Relaxed surfaces of CoOsNb2Sn2 (I-42d)

Miller indices refer to the conventional cell with roughly a = 6.1 Å, c = 12.2 Å. A slab's termination, or an adsorbate's site, needn't be the most stable one. Unless it was free, the lattice is the bulk crystal's, which may come from another functional.

A (101) slab (8 Co, 16 Nb, 8 Os and 16 Sn atoms, net moment 2.1 μB), relaxed in r2SCAN:
48
Lattice="6.1158 0 0 0 13.5801 0 0 0 25.701" pbc="T T F"
Sn 0.771 11.979 7.721
Co 0.001 9.624 8.196
Co 3.28 2.83 8.428
Sn 1.46 7.554 8.392
Sn 4.718 0.629 8.58
Nb 4.586 7.618 8.759
Nb 1.704 0.826 8.924
Nb 3.062 5.417 9.146
Os 5.934 5.519 9.442
Os 2.912 12.278 9.362
Nb 1.413 10.135 10.088
Sn 4.54 10.263 10.138
Sn 1.413 3.427 10.17
Nb 4.531 3.272 10.274
Os 3.007 8.081 10.7
Os 0.016 1.272 10.85
Nb 1.381 6.135 11.422
Nb 4.543 12.868 11.458
Sn 1.502 12.762 11.602
Sn 4.501 6.041 11.68
Co 2.995 4.018 12.141
Co 6.043 10.821 12.145
Sn 1.421 8.832 12.782
Nb 4.564 8.818 12.806
Sn 4.479 1.946 12.919
Nb 1.506 1.96 12.895
Co 6.053 6.76 13.56
Co 2.985 13.537 13.556
Sn 1.443 4.737 14.021
Sn 4.56 11.596 14.099
Nb 1.485 11.49 14.243
Nb 4.439 4.643 14.279
Os 3.074 9.506 14.851
Os 6.065 2.697 15.001
Nb 1.473 7.506 15.427
Sn 4.471 7.351 15.531
Sn 1.482 0.515 15.563
Nb 4.471 0.643 15.613
Os 2.876 5.259 16.259
Os 5.97 12.08 16.339
Nb 0.004 5.361 16.555
Nb 4.762 9.952 16.777
Nb 1.528 3.16 16.942
Sn 1.661 10.149 17.121
Sn 4.517 3.224 17.309
Co 0.222 7.948 17.273
Co 3.059 1.154 17.505
Sn 3.829 12.379 17.98

A (101) slab (4 Co, 8 Nb, 4 Os and 8 Sn atoms, net moment 0.7 μB), relaxed in r2SCAN with the first 9 atoms held:
24
Lattice="6.1158 0 0 -3.0579 6.79 0 0 0 25.0184" pbc="T T F"
Os 0 1.329 10.803
Nb 1.529 6.071 11.499
Sn -1.529 6.034 11.571
Co 3.058 4.036 12.168
Nb 1.544 1.994 12.851
Sn 4.491 1.994 12.851
Co 0 6.742 13.533
Sn 1.529 4.744 14.13
Nb -1.529 4.707 14.202
Sn -1.244 4.226 7.242
Nb 1.611 4.694 7.61
Co 3.009 2.829 8.241
Sn 4.648 0.76 8.55
Nb 1.583 0.74 8.857
Os -0.016 5.436 9.348
Sn 1.545 3.408 10.232
Nb 4.508 3.382 10.165
Os 0.04 2.661 14.907
Nb 4.6 0.625 15.514
Sn 1.618 0.542 15.564
Os 3.047 5.312 16.252
Nb 1.697 3.216 16.778
Sn -1.305 3.38 17.162
Co 3.231 1.323 17.424

A (112) slab (6 Co, 12 Nb, 6 Os and 12 Sn atoms, net moment 4.4 μB), relaxed in r2SCAN with the first 12 atoms held:
36
Lattice="7.4468 0 0 0 8.649 0 0 0 23.6454" pbc="T T F"
Nb 2.483 0.011 10.928
Nb 6.207 2.152 10.928
Nb 2.496 4.314 10.911
Nb 6.219 6.497 10.911
Co 0 0 11.799
Co 3.723 2.162 11.799
Os 0 4.325 11.799
Os 3.723 6.487 11.799
Sn 4.997 0.068 12.624
Sn 1.273 2.094 12.624
Sn 4.918 4.257 12.735
Sn 1.194 6.555 12.735
Nb 1.295 2.214 7.542
Nb 5.018 8.598 7.542
Nb 4.956 4.353 7.562
Nb 1.233 6.458 7.562
Os 6.221 2.172 8.17
Os 2.497 8.639 8.17
Co 2.501 4.336 8.251
Co 6.225 6.475 8.251
Sn 0.034 4.373 9.129
Sn 3.757 6.438 9.129
Sn 3.712 2.205 9.214
Sn 7.435 8.606 9.214
Nb 7.438 0.011 14.422
Nb 3.714 2.152 14.422
Nb 0 4.304 14.454
Nb 3.724 6.507 14.454
Os 4.976 0.003 15.33
Os 1.253 2.159 15.33
Co 4.963 4.328 15.286
Co 1.239 6.484 15.286
Sn 2.527 4.387 16.025
Sn 6.25 6.424 16.025
Sn 6.149 2.243 16.115
Sn 2.426 8.569 16.115

A (001) slab (4 Co, 8 Nb, 4 Os and 8 Sn atoms, net moment 0.6 μB), relaxed in r2SCAN with the first 10 atoms held:
24
Lattice="6.1158 0 0 0 6.1158 0 0 0 26.905" pbc="T T F"
Nb 4.587 1.544 11.937
Sn 1.529 1.625 11.937
Sn 4.587 4.491 11.937
Nb 1.529 4.572 11.937
Os 0 0 13.452
Co 3.058 3.058 13.452
Nb 1.544 1.529 14.968
Sn 4.491 1.529 14.968
Sn 1.625 4.587 14.968
Nb 4.572 4.587 14.968
Co 0 0 7.744
Sn 4.463 1.704 8.783
Sn 1.653 4.412 8.783
Nb 1.315 1.421 9.049
Nb 4.801 4.695 9.049
Os 3.058 0 10.372
Co 0 3.058 10.374
Co 3.058 0 16.536
Os 0 3.058 16.535
Nb 4.377 1.64 17.885
Nb 1.739 4.476 17.885
Sn 1.368 1.321 18.108
Sn 4.748 4.795 18.108
Os 3.058 3.058 19.332

A (110) slab (6 Co, 12 Nb, 6 Os and 12 Sn atoms, net moment 4.5 μB), relaxed in r2SCAN:
36
Lattice="7.4468 0 0 -2.4242 7.0412 0 0 0 25.727" pbc="T T F"
Sn 6.277 0.985 7.316
Sn 1.281 4.285 7.401
Os 1.322 7.03 7.524
Co 6.206 3.56 7.582
Nb -1.132 6.138 7.624
Nb 3.736 2.639 7.68
Os 7.438 0.013 9.563
Nb 0.009 2.689 9.607
Co 2.525 3.486 9.573
Nb 2.446 6.187 9.618
Sn 2.497 0.929 9.749
Sn 4.922 4.385 9.651
Sn 1.326 4.443 11.709
Sn 6.183 0.815 11.832
Nb 3.756 2.609 11.8
Os -1.201 3.512 11.796
Nb -1.184 6.162 11.817
Co 1.306 7.027 11.784
Sn 2.459 0.815 13.895
Nb 0.032 2.609 13.927
Os 2.522 3.512 13.931
Nb 2.539 6.162 13.91
Co -2.418 7.027 13.943
Sn 5.05 4.443 14.018
Sn 6.221 0.929 15.978
Nb 3.733 2.689 16.12
Sn 1.199 4.385 16.076
Nb -1.277 6.187 16.109
Os 3.715 0.013 16.164
Co -1.198 3.486 16.154
Nb 0.013 2.639 18.047
Co 2.483 3.56 18.145
Nb 2.592 6.138 18.103
Os -2.402 7.03 18.203
Sn 5.004 4.285 18.327
Sn 2.554 0.985 18.411

A (100) slab (8 Co, 16 Nb, 8 Os and 16 Sn atoms, net moment 0.8 μB), relaxed in r2SCAN:
48
Lattice="6.1158 0 0 0 12.125 0 0 0 27.0116" pbc="T T F"
Os 3.058 9.007 7.621
Co 3.074 3.12 7.741
Sn 4.732 1.377 8.75
Sn 1.395 4.772 8.836
Sn 1.316 10.728 8.793
Sn 4.802 7.357 8.874
Nb 1.683 1.705 9.03
Nb 4.361 4.452 9.112
Nb 1.73 7.698 9.123
Nb 4.46 10.366 9.068
Os 6.114 3.043 10.423
Co 6.109 9.071 10.397
Os 3.038 12.115 10.392
Co 3.079 6.076 10.45
Nb 4.589 7.574 11.933
Nb 1.51 10.613 11.942
Nb 4.593 1.5 11.99
Nb 1.532 4.548 11.983
Sn 4.495 4.531 12.046
Sn 1.516 7.576 11.961
Sn 4.682 10.622 11.994
Sn 1.522 1.507 12.079
Co 6.101 0.017 13.479
Co 3.043 3.014 13.532
Os 0.002 6.046 13.507
Os 3.06 9.11 13.505
Sn 4.58 1.525 14.933
Nb 1.535 1.531 15.021
Sn 1.624 4.534 15.018
Sn 1.437 10.625 14.966
Nb 4.59 10.608 15.028
Nb 4.568 4.543 15.069
Nb 1.531 7.583 15.079
Sn 4.574 7.58 15.05
Os 6.095 3.042 16.619
Co 3.051 6.085 16.614
Co 0.021 9.08 16.561
Os 3.056 12.113 16.588
Nb 1.402 4.79 17.943
Nb 4.788 7.458 17.889
Nb 1.303 10.704 17.899
Nb 4.741 1.326 17.981
Sn 1.744 7.8 18.138
Sn 4.374 4.428 18.218
Sn 4.453 10.384 18.175
Sn 1.675 1.655 18.261
Co 0.016 12.036 19.27
Os 0 6.149 19.39

A (102) slab (10 Co, 20 Nb, 10 Os and 20 Sn atoms, net moment 9.1 μB), relaxed in r2SCAN:
60
Lattice="6.1158 0 0 0 17.2229 0 0 0 23.5262" pbc="T T F"
Sn 4.583 4.428 7.333
Sn 4.738 17.22 7.342
Sn 4.485 8.605 7.432
Sn 4.664 12.801 7.364
Os 3.065 2.136 7.506
Os 3.061 15.042 7.498
Nb 1.555 4.332 7.587
Co 3.006 6.473 7.579
Nb 1.554 8.606 7.581
Co 3.019 10.779 7.571
Nb 1.53 12.896 7.657
Nb 1.568 17.212 7.673
Co 0.046 12.906 9.547
Nb 4.529 15.046 9.542
Co 0.036 17.202 9.549
Nb 4.501 2.123 9.582
Os 6.111 4.291 9.568
Nb 4.525 6.454 9.632
Os 0.004 8.608 9.571
Sn 1.51 10.795 9.637
Nb 4.572 10.788 9.592
Sn 1.49 2.099 9.705
Sn 1.572 6.455 9.704
Sn 1.416 15.049 9.653
Sn 4.625 0.034 11.681
Co 3.054 2.124 11.729
Os 3.083 15.044 11.734
Nb 1.557 17.21 11.727
Nb 1.532 4.287 11.763
Sn 4.496 4.287 11.763
Co 3.054 6.449 11.797
Sn 4.625 8.54 11.846
Nb 1.557 8.586 11.799
Os 3.083 10.753 11.792
Nb 1.565 12.898 11.763
Sn 4.733 12.898 11.763
Sn 1.572 2.118 13.822
Sn 1.49 6.474 13.821
Nb 4.525 2.12 13.894
Nb 4.501 6.451 13.945
Sn 1.416 10.748 13.874
Sn 1.51 15.002 13.889
Nb 4.572 15.008 13.934
Os 6.111 4.283 13.958
Co 0.036 8.595 13.978
Nb 4.529 10.751 13.984
Co 0.046 12.89 13.979
Os 0.004 17.188 13.955
Co 3.006 2.101 15.948
Nb 1.555 4.241 15.939
Nb 1.568 8.584 15.853
Nb 1.53 12.9 15.869
Nb 1.554 17.191 15.945
Os 3.065 6.438 16.02
Os 3.061 10.755 16.028
Co 3.019 15.018 15.955
Sn 4.485 17.192 16.095
Sn 4.583 4.146 16.194
Sn 4.738 8.576 16.184
Sn 4.664 12.996 16.162

A (111) slab (12 Co, 24 Nb, 12 Os and 24 Sn atoms, net moment 3.2 μB), relaxed in r2SCAN with the first 28 atoms held:
72
Lattice="8.649 0 0 -4.3245 12.8731 0 0 0 27.1275" pbc="T T F"
Nb 2.173 4.279 11.537
Nb 6.476 4.286 11.517
Sn 4.257 10.742 11.463
Sn 0.068 10.696 11.591
Os 0 5.71 12.036
Co 4.325 5.71 12.036
Nb 0.011 0.705 12.535
Sn 2.23 7.161 12.482
Nb 4.314 0.698 12.555
Sn -2.23 7.115 12.609
Co 2.162 2.129 13.055
Os 6.487 2.129 13.055
Sn 4.257 3.579 13.5
Sn 0.068 3.533 13.628
Nb -2.152 9.989 13.574
Nb 2.152 9.996 13.554
Co 0 11.42 14.073
Os 4.325 11.42 14.073
Sn -2.094 12.871 14.518
Nb -0.011 6.408 14.592
Nb 4.335 6.415 14.572
Sn 2.094 12.825 14.646
Co -2.162 7.839 15.091
Os 2.162 7.839 15.091
Sn -0.068 9.289 15.536
Nb 2.152 2.833 15.59
Nb 6.497 2.826 15.61
Sn 4.392 9.244 15.664
Sn -0.086 11.612 7.517
Co 0.088 7.281 8.12
Os 4.083 7.245 8.197
Sn -2.168 8.574 8.341
Sn 2.045 9.008 8.269
Nb 4.299 2.126 8.557
Nb -0.003 2.101 8.688
Co 6.48 3.337 9.006
Os 2.125 3.611 9.051
Sn -0.306 4.97 9.303
Sn 4.582 4.918 9.452
Nb 2.132 6.365 9.522
Nb -2.274 11.514 9.558
Nb 2.214 11.495 9.617
Os -0.033 12.829 9.876
Co -0.011 0.056 10.018
Sn 6.496 1.396 10.523
Nb -0.054 7.92 10.499
Nb 4.361 7.925 10.505
Sn 2.131 1.419 10.608
Co 2.148 9.309 10.913
Os -2.158 9.35 10.955
Os 4.297 4.218 16.188
Co -0.005 4.273 16.177
Sn 6.506 5.69 16.463
Sn 2.088 5.687 16.551
Nb 0.004 12.152 16.626
Nb 4.348 12.19 16.65
Co 6.526 0.615 17.063
Os 2.183 0.793 17.216
Nb -2.157 8.442 17.568
Nb 2.167 8.447 17.639
Sn -0.214 2.112 17.792
Sn 4.634 1.996 17.881
Os 0.03 9.886 18.146
Co 4.34 9.872 18.106
Nb 2.265 3.356 18.296
Sn 2.227 11.337 18.427
Nb -0.123 5.041 18.466
Sn -2.199 11.284 18.503
Nb 4.299 5.059 18.558
Co 2.001 6.103 19.082
Os 6.47 6.425 19.087
Sn 0.104 7.746 19.705

A (103) slab (16 Co, 32 Nb, 16 Os and 32 Sn atoms, net moment 7.7 μB), relaxed in r2SCAN:
96
Lattice="6.1158 0 0 0 21.9919 0 0 0 28.2675" pbc="T T F"
Sn 1.737 10.122 7.215
Nb 4.616 9.741 7.623
Co 3.199 0.945 7.981
Co 5.981 11.692 7.997
Sn 4.85 2.94 8.077
Sn 1.553 13.719 8.148
Nb 1.622 2.817 8.515
Nb 4.528 13.768 8.461
Os 3.039 4.976 8.723
Os 6.063 15.88 8.688
Sn 4.736 7.114 8.961
Sn 1.608 18.062 8.963
Nb 1.558 7.103 9.24
Nb 4.569 17.983 9.267
Os 3.014 9.224 9.444
Os 6.049 20.112 9.466
Sn 1.488 0.289 9.815
Nb 4.597 0.428 9.927
Nb 1.441 11.344 9.997
Sn 4.498 11.368 10.065
Co 0.056 2.446 10.308
Co 3.026 13.435 10.312
Nb 4.518 4.577 10.707
Nb 1.419 15.509 10.715
Sn 1.398 4.582 10.838
Sn 4.432 15.497 10.841
Co 0.022 6.709 11.124
Co 3.05 17.642 11.093
Nb 1.421 19.736 11.531
Sn 4.517 19.714 11.644
Sn 1.54 8.738 11.707
Nb 4.583 8.745 11.677
Os 3.043 21.897 11.956
Os 6.099 10.87 12.106
Nb 1.532 2.013 12.445
Sn 4.691 2.023 12.434
Sn 1.614 12.999 12.496
Nb 4.567 13.003 12.56
Os 3.079 4.125 12.858
Os 6.105 15.11 12.884
Sn 4.625 6.293 13.241
Sn 1.54 17.287 13.193
Nb 1.573 6.267 13.305
Nb 4.607 17.249 13.271
Co 6.108 19.329 13.644
Co 3.087 8.34 13.728
Sn 1.414 21.457 14.059
Nb 4.6 21.474 14.068
Nb 1.542 10.457 14.2
Sn 4.472 10.474 14.208
Co 0.029 1.599 14.54
Co 3.05 12.601 14.624
Sn 1.567 3.646 15.027
Nb 4.631 3.672 14.963
Nb 1.55 14.682 14.997
Sn 4.598 14.644 15.075
Os 0.022 5.813 15.41
Os 3.047 16.82 15.384
Nb 1.509 18.928 15.707
Sn 1.633 7.916 15.833
Nb 4.59 7.926 15.823
Sn 4.671 18.932 15.772
Os 3.041 21.061 16.162
Os 6.101 10.034 16.312
Nb 1.525 1.194 16.591
Sn 4.598 1.201 16.561
Sn 1.459 12.217 16.623
Nb 4.478 12.195 16.736
Co 3.08 3.23 17.144
Co 6.108 14.289 17.174
Sn 4.456 5.357 17.429
Sn 1.374 16.434 17.427
Nb 1.46 5.361 17.561
Nb 4.477 16.422 17.553
Co 3.114 7.493 17.96
Co 6.084 18.496 17.955
Sn 1.44 20.563 18.202
Nb 1.539 9.511 18.34
Nb 4.499 20.587 18.271
Sn 4.546 9.65 18.453
Os 6.072 0.715 18.824
Os 2.991 11.819 18.801
Nb 4.616 2.836 19.027
Nb 1.511 13.948 19
Sn 1.679 2.825 19.306
Sn 4.666 13.868 19.305
Os 6.097 4.963 19.545
Os 3.005 16.051 19.58
Nb 4.679 7.122 19.753
Nb 1.47 18.163 19.807
Sn 4.611 18.212 20.12
Sn 1.792 6.999 20.19
Co 0.141 8.994 20.287
Co 2.923 20.239 20.27
Nb 1.558 0.198 20.645
Sn 4.795 21.809 21.052

A (213) slab (10 Co, 20 Nb, 10 Os and 20 Sn atoms, net moment 2.8 μB), relaxed in r2SCAN with the first 21 atoms held:
60
Lattice="7.4468 0 0 2.5113 13.4428 0 0 0 25.8338" pbc="T T F"
Os 6.235 11.356 11.082
Nb 6.207 2.305 11.371
Sn 7.429 8.959 11.401
Co 0 0 11.648
Nb 2.496 4.396 11.92
Sn 3.706 11.177 12.003
Co 3.723 2.087 12.215
Nb 6.219 6.503 12.492
Sn 7.508 13.292 12.462
Os 7.447 4.174 12.781
Sn 1.273 1.805 12.993
Nb 2.483 8.586 13.075
Os 3.723 6.26 13.347
Nb 6.207 10.652 13.636
Sn 4.918 3.863 13.666
Co 7.447 8.347 13.913
Nb 2.496 12.743 14.185
Sn 1.194 6.081 14.268
Co 3.723 10.434 14.48
Sn 4.997 8.197 14.727
Nb 3.708 1.408 14.757
Sn 6.227 7.988 7.528
Nb 5.015 1.173 7.637
Sn 8.898 9.804 7.896
Co 8.681 12.313 7.944
Nb 1.34 3.333 8.144
Os 2.592 0.984 8.289
Sn 6.189 11.944 8.423
Nb 5.027 5.398 8.594
Os 6.241 3.085 8.738
Sn 7.493 0.679 9.135
Nb 8.674 7.259 9.221
Co 2.483 5.082 9.368
Sn 3.752 2.888 9.766
Nb 5.007 9.422 9.803
Co 6.228 7.137 9.96
Sn 7.472 4.897 10.249
Nb 8.722 11.683 10.266
Os 2.482 9.252 10.356
Sn 3.759 6.885 10.739
Nb 2.509 0.277 10.807
Os 7.518 12.516 15.138
Sn 8.696 10.112 15.18
Nb 7.394 3.451 15.345
Os 1.138 1.128 15.69
Sn 4.994 12.255 15.798
Nb 3.774 5.645 15.931
Co 4.913 3.339 16.129
Nb 7.435 7.727 16.471
Sn 5.994 1.17 16.723
Co 1.217 5.423 16.723
Sn 2.48 3.178 16.8
Nb 3.689 9.645 16.877
Nb 2.47 12.229 16.998
Os 4.977 7.428 17.334
Sn 6.272 5.089 17.435
Nb 7.369 11.717 17.552
Os 8.801 9.637 17.838
Sn 2.375 7.156 18.17
Co 4.673 11.309 18.191

A (211) slab (8 Co, 16 Nb, 8 Os and 16 Sn atoms, net moment 1.2 μB), relaxed in r2SCAN with the first 20 atoms held:
48
Lattice="7.4468 0 0 -0.0872 11.4129 0 0 0 25.549" pbc="T T F"
Nb 2.452 5.699 10.745
Sn 6.165 11.341 10.78
Os 3.723 0.819 11.072
Sn 4.953 7.315 11.321
Nb 1.228 1.638 11.418
Os 2.424 8.155 11.739
Sn 3.662 3.34 12.03
Nb 7.375 8.981 12.066
Co 1.212 4.077 12.406
Nb 6.176 4.888 12.726
Sn 2.363 10.624 12.823
Co 0 0 13.073
Nb 4.963 0.802 13.413
Sn 1.23 6.444 13.448
Os 6.148 7.335 13.74
Sn 0.018 2.418 13.989
Nb 3.652 8.154 14.086
Os 4.935 3.258 14.407
Nb 2.44 4.085 14.734
Sn 6.086 9.856 14.698
Sn 3.927 5.258 7.88
Co 2.4 9.669 7.855
Sn 2.748 0.68 8.352
Nb 0.106 10.474 8.355
Os 1.289 5.478 8.521
Nb 6.22 6.487 8.913
Os 0.142 1.547 9.092
Nb 2.364 3.257 9.278
Nb 5.037 2.322 9.368
Sn 1.205 8.04 9.357
Co 6.213 8.953 9.73
Nb 3.679 9.761 10.067
Sn 7.247 4.039 10.207
Co 4.894 4.89 10.319
Co 3.655 10.596 15.117
Nb 1.129 11.343 15.419
Sn 4.766 5.805 15.486
Co 2.341 6.539 15.682
Nb 7.375 7.332 16.044
Sn 3.712 1.585 16.149
Os 1.144 2.446 16.424
Nb 6.245 3.5 16.612
Sn 2.375 8.831 16.801
Os 7.268 9.827 17.06
Nb 4.69 10.378 17.155
Sn 1.281 4.984 17.299
Co 6.271 5.722 17.607
Sn 6.863 0.914 17.808

A (114) slab (10 Co, 20 Nb, 10 Os and 20 Sn atoms, net moment 2.3 μB), relaxed in r2SCAN with the first 24 atoms held:
60
Lattice="8.649 0 0 4.3245 10.5622 0 0 0 26.0278" pbc="T T F"
Sn 6.555 0.864 11.113
Nb 10.801 6.098 11.146
Sn 2.094 0.753 11.191
Os 2.162 3.449 11.152
Co 6.487 3.449 11.152
Nb 6.497 6.081 11.158
Sn 4.392 4.263 12.432
Sn 8.581 4.375 12.354
Os 4.325 6.96 12.393
Co 8.649 6.96 12.393
Nb 4.335 9.609 12.387
Nb 8.638 9.591 12.399
Nb 2.173 2.54 13.641
Nb 6.476 2.557 13.628
Sn 6.555 7.885 13.595
Co 6.487 10.47 13.634
Os 10.811 10.47 13.634
Sn 10.743 7.774 13.673
Sn 4.257 0.833 14.837
Sn 8.717 0.722 14.914
Co 4.325 3.418 14.876
Os 8.649 3.418 14.876
Nb 4.314 6.05 14.882
Nb 8.66 6.068 14.869
Sn 8.758 0.776 7.444
Sn 3.444 1.123 7.425
Co 4.318 3.514 7.568
Os 8.638 3.457 7.558
Nb 4.245 6.149 7.619
Nb 8.714 6.135 7.637
Sn 2.195 4.349 8.641
Os 6.472 6.977 8.616
Sn 6.439 4.295 8.702
Co 10.834 6.976 8.663
Nb 10.891 9.578 8.727
Nb 6.413 9.538 8.831
Os 8.66 10.533 9.713
Nb 4.361 2.627 9.934
Nb 8.626 2.617 9.891
Sn 4.253 7.865 9.925
Co 4.291 10.419 9.861
Sn 8.716 7.84 9.956
Sn 2.194 4.338 15.984
Sn 6.505 4.233 16.051
Nb 6.46 9.591 16.133
Nb 10.799 9.585 16.127
Os 6.384 6.935 16.216
Co 10.86 6.9 16.173
Co 8.65 0.064 17.337
Nb 4.282 2.527 17.288
Sn 8.622 7.813 17.349
Nb 8.74 2.597 17.376
Os 8.651 10.464 17.39
Nb 4.516 5.352 17.627
Sn 4.272 8.118 17.554
Nb 10.779 6.187 18.349
Sn 6.552 0.915 18.432
Os 2.355 3.547 18.524
Co 6.25 3.462 18.483
Sn 2.091 0.819 18.557
